Relaxed structures from a DFT study of the Σ83 (735)[11-2] symmetric tilt grain boundary in CsCl-type RhAl

They can include metastable forms and reference structures, such as a clean host or a free molecule. Learned potentials proposed many of the starting structures, and made any amorphous part.

One form of the boundary (74 Al and 74 Rh atoms), relaxed in r2SCAN:
148
Lattice="7.2959 0 0 -1.216 11.0781 0 0 0 25.0045" pbc="T T T"
Al 3.158 7.595 0.019
Rh 1.949 9.873 0.252
Al 1.957 1.086 0.469
Rh 0.734 3.352 0.617
Al -0.473 5.608 0.752
Rh 5.601 7.862 0.874
Al 4.372 10.135 1.032
Rh 4.387 1.346 1.224
Al 3.165 3.62 1.465
Rh 1.955 5.885 1.536
Al 0.732 8.141 1.733
Rh -0.485 10.414 1.873
Al 6.833 1.609 2.053
Rh 5.605 3.854 2.238
Al 4.383 6.095 2.329
Rh 3.156 8.374 2.454
Al 1.924 10.687 2.731
Rh 1.958 1.877 2.88
Al 0.774 4.146 3.113
Rh -0.425 6.379 3.169
Al 5.623 8.639 3.299
Rh 4.38 10.956 3.422
Al 4.356 2.143 3.756
Rh 3.168 4.383 3.89
Al 1.962 6.622 4.184
Rh 0.744 8.886 4.196
Al 0.743 0.121 4.409
Rh 6.869 2.371 4.51
Al 5.603 4.595 4.665
Rh 4.422 6.888 4.654
Al 3.177 9.126 4.748
Rh 3.082 0.428 5.139
Al 2.026 2.645 5.581
Rh 0.747 4.882 5.585
Rh 5.571 9.428 5.631
Al -0.446 7.17 5.688
Al 5.532 0.692 5.762
Al 4.132 7.656 6.925
Rh 3.063 9.914 6.943
Rh 0.478 0.806 7.027
Al 6.586 3.125 6.952
Rh 5.427 5.422 6.96
Al 0.505 9.626 7.049
Al 2.869 4.963 7.264
Rh 1.606 7.237 7.435
Rh 4.107 2.693 7.76
Al 5.411 0.523 8.257
Al -0.708 7.081 8.416
Rh 5.409 9.339 8.368
Al 1.716 2.506 8.538
Rh 0.493 4.788 8.509
Rh 2.886 0.242 8.869
Al 2.894 8.981 9.121
Al 5.317 4.459 9.248
Rh 4.127 6.749 9.216
Rh 6.611 2.268 9.466
Al 0.535 0.011 9.615
Rh 0.505 8.786 9.841
Al 1.695 6.52 9.904
Rh 2.91 4.253 10.079
Al 4.117 1.998 10.238
Rh 4.141 10.798 10.572
Al 5.35 8.502 10.682
Rh 6.556 6.249 10.83
Al 0.497 4.015 10.907
Rh 1.696 1.743 11.113
Al 1.698 10.548 11.272
Rh 2.917 8.242 11.503
Al 4.126 5.971 11.62
Rh 5.352 3.715 11.737
Al 6.569 1.47 11.932
Rh -0.727 10.27 12.107
Al 0.477 8.001 12.264
Rh 1.692 5.743 12.414
Al 2.922 3.484 12.522
Rh 4.131 1.205 12.755
Al 4.123 9.992 12.971
Rh 5.346 7.726 13.119
Al 6.552 5.47 13.254
Rh 0.479 3.217 13.376
Al 1.708 0.943 13.534
Rh 1.693 9.732 13.726
Rh 4.125 5.193 14.038
Al 2.915 7.458 13.967
Al 5.348 2.938 14.236
Rh 6.565 0.665 14.376
Al -0.753 9.469 14.556
Rh 0.474 7.224 14.741
Al 1.697 4.983 14.831
Rh 2.924 2.704 14.956
Al 4.156 0.391 15.233
Rh 4.122 9.201 15.382
Al 5.306 6.932 15.615
Rh 6.505 4.7 15.671
Al 0.456 2.439 15.802
Rh 1.7 0.122 15.924
Al 1.724 8.935 16.258
Rh 2.912 6.695 16.392
Rh 5.336 2.192 16.698
Al 4.118 4.456 16.687
Al 5.337 10.957 16.912
Rh -0.789 8.707 17.012
Rh 1.658 4.191 17.156
Al 0.477 6.483 17.167
Al 2.903 1.952 17.25
Rh 2.998 10.65 17.641
Rh 0.509 1.65 18.134
Rh 5.333 6.196 18.087
Al 4.054 8.433 18.083
Al 6.526 3.908 18.19
Al 0.548 10.386 18.265
Rh 3.017 1.165 19.446
Al 1.948 3.422 19.427
Rh 0.652 5.656 19.462
Al -0.506 7.954 19.454
Rh 5.602 10.272 19.53
Al 5.575 1.452 19.551
Al 3.211 6.115 19.766
Rh 4.474 3.841 19.937
Rh 1.973 8.385 20.262
Al 0.669 10.555 20.759
Rh 0.67 1.739 20.87
Al 6.788 3.997 20.918
Rh 5.586 6.29 21.011
Al 4.363 8.572 21.04
Rh 3.194 10.836 21.371
Al 3.186 2.097 21.623
Rh 1.953 4.329 21.719
Al 0.763 6.619 21.75
Rh -0.531 8.81 21.968
Al 5.545 11.067 22.118
Rh 5.575 2.293 22.343
Al 4.384 4.558 22.406
Rh 3.17 6.825 22.582
Al 1.963 9.08 22.74
Rh 1.939 0.281 23.074
Al 0.73 2.577 23.185
Rh -0.476 4.829 23.333
Al 5.583 7.063 23.409
Rh 4.384 9.335 23.615
Al 4.382 0.531 23.774
Rh 3.163 2.836 24.005
Al 1.954 5.107 24.122
Rh 0.727 7.363 24.239
Al -0.489 9.608 24.434
Rh 6.806 0.808 24.609
Al 5.603 3.077 24.767
Rh 4.387 5.335 24.916

One form of the boundary (74 Al and 74 Rh atoms), relaxed in r2SCAN:
148
Lattice="7.2959 0 0 -1.216 11.0781 0 0 0 25.1353" pbc="T T T"
Al 4.436 8.217 0.069
Rh 3.205 10.488 0.209
Al 3.234 1.674 0.399
Rh 2.034 3.931 0.575
Al 0.801 6.187 0.679
Rh -0.436 8.457 0.835
Al 5.63 10.734 1.026
Rh 5.639 1.94 1.198
Al 4.473 4.222 1.453
Rh 3.284 6.468 1.517
Al 2.023 8.726 1.668
Rh 0.787 11.023 1.815
Al 0.777 2.193 2.019
Rh -0.431 4.496 2.181
Al 5.669 6.712 2.533
Rh 4.437 8.974 2.524
Al 4.446 0.168 2.744
Rh 3.269 2.434 2.876
Al 2.061 4.749 2.976
Rh 0.832 6.99 3.019
Al -0.454 9.226 3.19
Rh 6.823 0.469 3.395
Al 5.632 2.736 3.795
Rh 4.447 4.984 3.937
Rh 1.979 9.493 4.035
Al 3.263 7.254 4.071
Al 2.103 0.699 4.329
Rh 0.778 3.029 4.322
Rh 4.459 0.906 5.305
Rh 1.849 5.475 5.328
Al 0.468 7.653 5.31
Al 3.074 3.146 5.363
Rh -0.515 10.03 5.414
Al 4.187 9.575 5.513
Al -0.061 1.338 5.685
Al 6.592 4.883 5.688
Rh 5.271 7.199 5.878
Al 2.917 7.083 6.829
Rh 1.738 9.299 6.753
Rh 4.158 4.751 6.901
Al 5.269 2.479 7.127
Rh 6.41 0.105 7.44
Al -0.796 8.923 7.513
Al 1.63 4.393 7.598
Rh 0.44 6.675 7.604
Rh 2.875 2.204 7.855
Al 2.819 11.053 8.005
Al 5.311 6.456 8.344
Rh 4.106 8.699 8.291
Rh 6.526 4.178 8.517
Al 0.436 1.899 8.605
Rh 0.427 10.73 8.914
Al 1.653 8.439 9.067
Rh 2.855 6.16 9.226
Al 4.074 3.917 9.303
Rh 5.301 1.657 9.573
Al 5.313 10.441 9.766
Rh -0.773 8.157 9.911
Al 0.429 5.896 10.027
Rh 1.639 3.635 10.137
Al 2.859 1.388 10.309
Rh 2.875 10.198 10.515
Al 4.065 7.911 10.675
Rh 5.274 5.668 10.843
Al 6.512 3.408 10.952
Rh 0.438 1.134 11.172
Al 0.44 9.937 11.316
Rh 1.644 7.653 11.515
Al 2.84 5.384 11.653
Rh 4.065 3.135 11.793
Al 5.3 0.866 11.981
Rh 5.296 9.65 12.152
Al -0.785 7.376 12.36
Rh 0.419 5.117 12.454
Al 1.644 2.861 12.637
Rh 2.875 0.59 12.777
Al 2.846 9.404 12.967
Rh 4.046 7.148 13.143
Al 5.279 4.891 13.247
Rh 6.516 2.622 13.403
Al 0.45 0.344 13.593
Rh 0.441 9.139 13.765
Al 1.607 6.857 14.021
Rh 2.796 4.61 14.085
Al 4.057 2.352 14.235
Rh 5.293 0.055 14.382
Al 5.303 8.885 14.587
Rh 6.511 6.582 14.748
Rh 1.643 2.104 15.092
Al 0.411 4.366 15.101
Al 1.634 10.91 15.311
Rh 2.811 8.644 15.444
Al 4.019 6.329 15.543
Rh 5.248 4.088 15.586
Al 6.534 1.852 15.758
Rh -0.743 10.609 15.962
Al 0.448 8.342 16.363
Rh 1.633 6.094 16.504
Rh 4.101 1.585 16.603
Al 2.817 3.824 16.638
Rh 5.302 8.05 16.889
Al 3.977 10.379 16.896
Al 5.612 3.425 17.878
Rh 4.231 5.603 17.896
Al 3.006 7.932 17.931
Rh 1.621 10.172 17.873
Rh 6.595 1.048 17.982
Al 1.893 1.504 18.081
Al -0.512 6.195 18.255
Al 6.141 9.74 18.253
Rh 0.809 3.879 18.446
Rh 4.342 1.78 19.32
Al 3.163 3.995 19.396
Rh 1.922 6.327 19.469
Al 0.811 8.599 19.695
Rh -0.33 10.973 20.008
Al 6.876 2.155 20.081
Rh 5.64 4.404 20.171
Al 4.45 6.685 20.165
Rh 3.205 8.874 20.422
Al 3.261 0.025 20.573
Rh 1.974 2.379 20.858
Al 0.769 4.622 20.911
Rh -0.446 6.9 21.085
Al 5.644 9.179 21.173
Rh 5.653 0.348 21.482
Al 4.427 2.639 21.635
Rh 3.225 4.918 21.794
Al 2.006 7.161 21.871
Rh 0.779 9.421 22.141
Al 0.767 0.637 22.334
Rh 6.853 2.922 22.478
Al 5.651 5.182 22.594
Rh 4.441 7.443 22.705
Al 3.22 9.69 22.876
Rh 3.205 0.88 23.083
Al 2.015 3.167 23.243
Rh 0.806 5.41 23.411
Al -0.432 7.671 23.52
Rh 5.642 9.944 23.739
Al 5.64 1.142 23.884
Rh 4.436 3.426 24.082
Al 3.24 5.694 24.221
Rh 2.015 7.943 24.36
Al 0.78 10.213 24.548
Rh 0.784 1.428 24.719
Al 6.865 3.702 24.927
Rh 5.661 5.961 25.021

One form of the boundary (74 Al and 74 Rh atoms), relaxed in r2SCAN:
148
Lattice="7.2959 0 0 -1.216 11.0781 0 0 0 25.0436" pbc="T T T"
Al 5.513 9.924 0.165
Rh 5.5 1.103 0.294
Al 4.299 3.368 0.446
Rh 3.086 5.629 0.591
Al 1.866 7.899 0.751
Rh 0.65 10.164 0.916
Al 0.639 1.348 1.047
Rh 6.727 3.632 1.198
Al 5.521 5.91 1.436
Rh 4.294 8.18 1.572
Al 3.086 10.439 1.77
Rh 3.085 1.612 1.906
Al 1.872 3.873 2.016
Rh 0.66 6.147 2.199
Al -0.585 8.428 2.446
Rh 5.495 10.701 2.576
Al 5.506 1.89 2.793
Rh 4.339 4.148 2.87
Al 3.132 6.439 3.038
Rh 1.883 8.689 3.173
Al 0.622 10.913 3.344
Rh 0.619 2.158 3.414
Al 6.718 4.428 3.697
Rh 5.525 6.653 3.885
Al 4.313 8.945 4.163
Rh 4.338 0.114 4.259
Al 3.12 2.408 4.367
Rh 1.957 4.677 4.4
Al 0.648 6.878 4.585
Rh -0.615 9.194 4.841
Al 6.674 0.322 5.252
Rh 5.508 2.651 5.27
Rh 3.125 7.164 5.44
Al 4.416 4.921 5.488
Rh 1.807 0.715 5.579
Al 0.621 3.076 5.647
Al 1.827 9.492 5.583
Al 1.763 5.419 6.805
Rh 0.642 7.661 6.834
Al 4.193 0.856 6.86
Rh 2.911 3.102 6.866
Al 5.402 7.328 6.92
Rh 4.146 9.619 6.874
Rh 6.61 4.855 7.476
Al 0.582 2.652 8.028
Rh 1.823 0.477 8.116
Al 1.848 9.327 8.174
Al 4.229 4.759 8.323
Rh 3.046 7.056 8.277
Al 6.638 0.164 8.516
Rh 5.421 2.451 8.524
Rh -0.669 9.037 8.877
Al 0.53 6.704 9.046
Rh 1.803 4.502 9.231
Al 3.031 2.227 9.346
Rh 3.072 11.027 9.505
Al 4.266 8.795 9.573
Rh 5.436 6.489 9.798
Al 6.629 4.232 9.97
Rh 0.554 1.944 10.307
Al 0.568 10.728 10.394
Rh 1.803 8.499 10.546
Al 3.018 6.245 10.65
Rh 4.21 3.974 10.839
Al 5.43 1.709 10.959
Rh 5.434 10.514 11.165
Al -0.652 8.246 11.263
Rh 0.572 5.963 11.481
Al 1.779 3.698 11.665
Rh 3.015 1.424 11.813
Al 3.013 10.249 11.957
Rh 4.219 7.981 12.108
Al 5.436 5.721 12.255
Rh 6.634 3.446 12.485
Al 0.567 1.155 12.687
Rh 0.58 9.975 12.816
Al 1.781 7.71 12.967
Rh 2.994 5.449 13.113
Al 4.214 3.179 13.273
Rh 5.43 0.914 13.438
Al 5.441 9.73 13.569
Rh -0.647 7.446 13.72
Al 0.559 5.168 13.958
Rh 1.786 2.898 14.094
Al 2.994 0.64 14.292
Rh 2.995 9.466 14.428
Al 4.208 7.206 14.537
Rh 5.42 4.931 14.721
Al 6.665 2.651 14.967
Rh 0.585 0.378 15.098
Al 0.574 9.188 15.315
Rh 1.741 6.93 15.391
Al 2.948 4.639 15.559
Rh 4.197 2.389 15.695
Al 5.458 0.165 15.866
Rh 5.461 8.92 15.935
Al -0.638 6.65 16.219
Rh 0.555 4.425 16.407
Al 1.767 2.133 16.685
Rh 1.742 10.965 16.781
Rh 4.123 6.401 16.922
Al 2.96 8.67 16.888
Al 5.432 4.2 17.107
Rh 6.695 1.884 17.363
Rh 0.572 8.427 17.792
Al -0.594 10.756 17.774
Rh 2.955 3.914 17.962
Al 1.664 6.157 18.01
Al 4.253 1.587 18.105
Rh 4.273 10.364 18.101
Al 5.459 8.002 18.168
Al 4.317 5.659 19.327
Rh 1.934 1.459 19.396
Rh 5.438 3.417 19.356
Al 0.678 3.75 19.442
Rh 3.169 7.976 19.388
Al 1.887 10.222 19.381
Rh -0.53 6.223 19.998
Al 5.498 8.426 20.55
Rh 4.257 10.601 20.638
Al 4.232 1.751 20.696
Rh 3.034 4.022 20.799
Al 1.851 6.319 20.845
Rh 0.659 8.628 21.046
Al -0.558 10.914 21.038
Rh 6.749 2.041 21.398
Al 5.549 4.374 21.568
Rh 4.277 6.576 21.753
Al 3.049 8.851 21.868
Rh 3.007 0.051 22.026
Al 1.814 2.283 22.095
Rh 0.644 4.589 22.32
Al -0.549 6.846 22.492
Rh 5.526 9.134 22.829
Al 5.512 0.35 22.915
Rh 4.277 2.579 23.068
Al 3.062 4.833 23.172
Rh 1.87 7.104 23.361
Al 0.65 9.369 23.481
Rh 0.646 0.564 23.687
Al 6.732 2.832 23.785
Rh 5.508 5.115 24.003
Al 4.301 7.38 24.186
Rh 3.065 9.654 24.335
Al 3.067 0.829 24.479
Rh 1.86 3.098 24.63
Al 0.644 5.357 24.777
Rh -0.555 7.632 25.007

The cleaved cell (74 Al and 74 Rh atoms), relaxed in r2SCAN:
148
Lattice="7.2959 0 0 -1.216 11.0781 0 0 0 38.0045" pbc="T T F"
Al 4.127 7.579 7.043
Rh 2.94 9.726 6.962
Rh 5.304 5.328 7.278
Al 6.546 3.065 7.367
Rh 0.428 0.78 7.575
Al 0.534 9.616 7.587
Al 2.925 5.013 7.87
Rh 1.73 7.264 7.873
Al 5.342 0.472 8.147
Rh 4.164 2.75 8.181
Rh 5.422 9.267 8.428
Al -0.69 7.034 8.478
Rh 0.532 4.768 8.744
Al 1.728 2.507 8.762
Rh 2.933 0.274 9.093
Al 2.926 9.056 9.244
Rh 4.156 6.787 9.482
Al 5.358 4.507 9.559
Rh 6.596 2.25 9.782
Al -0.712 11.057 9.863
Rh 0.492 8.782 10.086
Al 1.709 6.523 10.206
Rh 2.922 4.261 10.396
Al 4.15 1.985 10.518
Rh 4.155 10.802 10.729
Al 5.364 8.538 10.842
Al 0.498 4.01 11.145
Rh 6.568 6.27 11.063
Rh 1.712 1.738 11.368
Al 1.713 10.547 11.479
Rh 2.93 8.268 11.71
Al 4.139 5.994 11.867
Rh 5.366 3.728 12.017
Al 6.577 1.459 12.18
Rh -0.724 10.273 12.341
Al 0.49 8.01 12.508
Rh 1.698 5.754 12.673
Al 2.93 3.481 12.791
Rh 4.147 1.205 13.001
Al 4.134 10.006 13.165
Rh 5.353 7.746 13.344
Al 6.562 5.488 13.489
Rh 0.49 3.224 13.628
Al 1.717 0.947 13.77
Rh 1.704 9.746 13.952
Al 2.924 7.477 14.185
Rh 4.137 5.208 14.287
Al 5.358 2.945 14.486
Rh 6.573 0.67 14.619
Al -0.745 9.478 14.789
Rh 0.479 7.238 14.984
Al 1.705 4.994 15.08
Rh 2.932 2.712 15.21
Al 4.165 0.398 15.472
Rh 4.129 9.214 15.609
Al 5.315 6.949 15.846
Rh 6.517 4.711 15.915
Al 0.466 2.448 16.044
Rh 1.709 0.129 16.163
Al 1.733 8.948 16.487
Rh 2.92 6.708 16.621
Rh 5.342 2.202 16.943
Al 4.127 4.469 16.918
Al 5.341 10.964 17.15
Rh -0.784 8.717 17.253
Rh 1.669 4.204 17.407
Al 0.484 6.495 17.414
Al 2.91 1.957 17.502
Rh 3.004 10.659 17.879
Rh 5.33 6.207 18.323
Al 4.054 8.44 18.322
Rh 0.509 1.658 18.374
Al 6.527 3.92 18.434
Al 0.551 10.395 18.506
Rh 3.015 1.167 19.696
Al 1.938 3.424 19.678
Rh 0.651 5.663 19.711
Al -0.509 7.959 19.7
Al 5.573 1.459 19.793
Rh 5.596 10.274 19.769
Al 3.211 6.124 20.019
Rh 4.465 3.846 20.18
Rh 1.965 8.384 20.518
Al 0.662 10.553 21.002
Rh 0.663 1.739 21.112
Al 6.78 4.001 21.164
Rh 5.58 6.295 21.259
Al 4.357 8.576 21.288
Rh 3.19 10.84 21.619
Al 3.181 2.101 21.874
Rh 1.947 4.333 21.968
Al 0.757 6.623 22.004
Rh -0.538 8.814 22.218
Al 5.539 11.071 22.371
Rh 5.569 2.298 22.589
Al 4.38 4.566 22.662
Rh 3.166 6.832 22.835
Al 1.961 9.083 22.991
Rh 1.934 0.282 23.315
Al 0.725 2.576 23.426
Rh -0.481 4.834 23.576
Al 5.576 7.069 23.666
Rh 4.379 9.338 23.865
Al 4.379 0.534 24.029
Rh 3.161 2.838 24.252
Al 1.951 5.114 24.373
Rh 0.726 7.37 24.489
Al -0.497 9.611 24.689
Rh 6.799 0.812 24.858
Al 5.597 3.082 25.02
Rh 4.375 5.35 25.165
Al 3.158 7.607 25.309
Rh 1.946 9.871 25.496
Al 1.951 1.073 25.708
Rh 0.736 3.343 25.851
Al -0.485 5.609 25.989
Rh 5.596 7.87 26.132
Al 4.371 10.129 26.296
Rh 4.383 1.339 26.484
Al 3.17 3.625 26.712
Rh 1.944 5.894 26.784
Al 0.733 8.149 27.006
Rh -0.491 10.41 27.12
Al 6.821 1.606 27.332
Rh 5.6 3.863 27.458
Al 4.381 6.134 27.64
Rh 3.155 8.4 27.759
Al 1.947 10.656 27.963
Rh 1.964 1.855 28.103
Al 0.739 4.139 28.296
Rh -0.468 6.398 28.371
Al 5.583 8.648 28.6
Rh 4.387 10.935 28.674
Al 4.378 2.168 29.06
Rh 3.192 4.398 29.096
Al 1.963 6.651 29.413
Rh 0.757 8.902 29.424
Al 0.768 0.094 29.698
Rh 6.822 2.332 29.736
Al 5.574 4.596 30.024
Rh 4.4 6.88 29.979
Rh 3.199 0.364 30.294
Al 3.153 9.139 30.285
Al 1.947 2.688 30.528
Rh 0.659 4.912 30.579
Al -0.525 7.187 30.794
Rh 5.535 9.46 30.886
Al 5.595 0.617 31.043

The cleaved cell (74 Al and 74 Rh atoms), relaxed in r2SCAN:
148
Lattice="7.2959 0 0 -1.216 11.0781 0 0 0 38.0045" pbc="T T F"
Al 5.227 10.222 6.674
Rh 3.006 9.743 7.399
Al 4.047 7.518 7.473
Rh 5.272 5.322 7.734
Al 6.522 3.074 7.808
Rh 0.406 0.724 7.99
Al 0.532 9.58 8.032
Al 2.884 5.023 8.301
Rh 1.693 7.278 8.334
Rh 4.131 2.782 8.647
Al 5.278 0.549 8.675
Al -0.711 7.017 8.908
Rh 5.383 9.258 8.945
Al 1.716 2.525 9.211
Rh 0.512 4.763 9.207
Rh 2.903 0.256 9.529
Al 2.891 9.038 9.72
Rh 4.146 6.803 9.939
Al 5.34 4.514 10.017
Rh 6.59 2.232 10.222
Al -0.731 11.054 10.342
Rh 0.449 8.789 10.542
Al 1.689 6.529 10.662
Rh 2.902 4.276 10.861
Al 4.128 1.991 10.975
Rh 4.13 10.795 11.19
Al 5.338 8.52 11.365
Rh 6.549 6.27 11.522
Al 0.48 4.011 11.603
Rh 1.698 1.738 11.815
Al 1.688 10.547 11.938
Rh 2.9 8.269 12.175
Al 4.12 5.995 12.327
Rh 5.351 3.724 12.468
Al 6.558 1.461 12.636
Rh -0.747 10.276 12.808
Al 0.466 8.01 12.97
Rh 1.678 5.758 13.133
Al 2.913 3.485 13.248
Rh 4.127 1.204 13.454
Al 4.111 10.007 13.634
Rh 5.33 7.743 13.821
Al 6.542 5.487 13.947
Rh 0.472 3.224 14.081
Al 1.699 0.951 14.227
Rh 1.683 9.746 14.415
Rh 4.118 5.207 14.745
Al 2.902 7.475 14.652
Al 5.34 2.944 14.944
Rh 6.554 0.671 15.076
Al -0.764 9.48 15.254
Rh 0.459 7.239 15.443
Al 1.687 4.995 15.535
Rh 2.915 2.712 15.662
Al 4.148 0.399 15.932
Rh 4.11 9.214 16.072
Al 5.295 6.946 16.316
Rh 6.496 4.711 16.371
Al 0.446 2.448 16.5
Rh 1.692 0.132 16.619
Al 1.715 8.947 16.95
Rh 2.9 6.708 17.082
Rh 5.326 2.202 17.403
Al 4.111 4.472 17.385
Al 5.327 10.968 17.611
Rh -0.799 8.722 17.711
Rh 1.65 4.204 17.856
Al 0.467 6.496 17.868
Al 2.893 1.961 17.951
Rh 2.989 10.656 18.339
Rh 0.502 1.663 18.83
Rh 5.32 6.212 18.788
Al 4.041 8.442 18.789
Al 6.519 3.924 18.89
Al 0.541 10.402 18.962
Rh 3.018 1.182 20.145
Al 1.944 3.438 20.127
Rh 0.649 5.674 20.162
Al -0.508 7.971 20.155
Rh 5.595 10.286 20.23
Al 5.573 1.473 20.258
Al 3.209 6.138 20.492
Rh 4.469 3.861 20.638
Rh 1.973 8.407 20.963
Al 0.668 10.572 21.456
Rh 0.668 1.756 21.565
Al 6.786 4.017 21.616
Rh 5.587 6.31 21.712
Al 4.364 8.596 21.756
Rh 3.197 10.858 22.074
Al 3.188 2.119 22.321
Rh 1.954 4.352 22.414
Al 0.766 6.643 22.452
Rh -0.53 8.832 22.67
Al 6.762 0.009 22.827
Rh 5.576 2.315 23.037
Al 4.385 4.584 23.113
Rh 3.173 6.852 23.284
Al 1.971 9.102 23.447
Rh 1.943 0.3 23.764
Al 0.73 2.593 23.877
Rh -0.475 4.855 24.021
Al 5.583 7.093 24.119
Rh 4.389 9.363 24.331
Al 4.39 0.553 24.482
Rh 3.168 2.86 24.693
Al 1.957 5.132 24.819
Rh 0.735 7.389 24.938
Al -0.485 9.631 25.144
Rh 6.808 0.829 25.309
Al 5.605 3.101 25.464
Rh 4.381 5.373 25.609
Al 3.168 7.628 25.76
Rh 1.963 9.894 25.95
Al 1.96 1.093 26.15
Rh 0.741 3.366 26.292
Al -0.481 5.631 26.434
Rh 5.606 7.896 26.583
Al 4.385 10.174 26.809
Rh 4.389 1.368 26.92
Al 3.178 3.643 27.158
Rh 1.951 5.905 27.232
Al 0.749 8.17 27.447
Rh -0.463 10.428 27.574
Al 6.822 1.617 27.776
Rh 5.598 3.891 27.891
Al 4.386 6.149 28.078
Rh 3.172 8.41 28.201
Al 1.969 10.687 28.424
Rh 1.975 1.885 28.523
Al 0.736 4.143 28.74
Rh -0.463 6.422 28.81
Al 5.603 8.688 29.048
Rh 4.394 10.984 29.197
Al 4.404 2.14 29.521
Rh 3.207 4.402 29.555
Al 1.989 6.668 29.812
Rh 0.804 8.9 29.864
Al 0.725 0.105 30.145
Rh 6.838 2.383 30.113
Al 5.603 4.644 30.411
Rh 4.41 6.899 30.415
Rh 3.108 0.413 30.716
Al 3.209 9.249 30.698
Al 1.923 2.7 30.936
Rh 0.684 4.965 31.017
Al -0.49 7.215 31.248
Rh 5.615 9.36 31.331
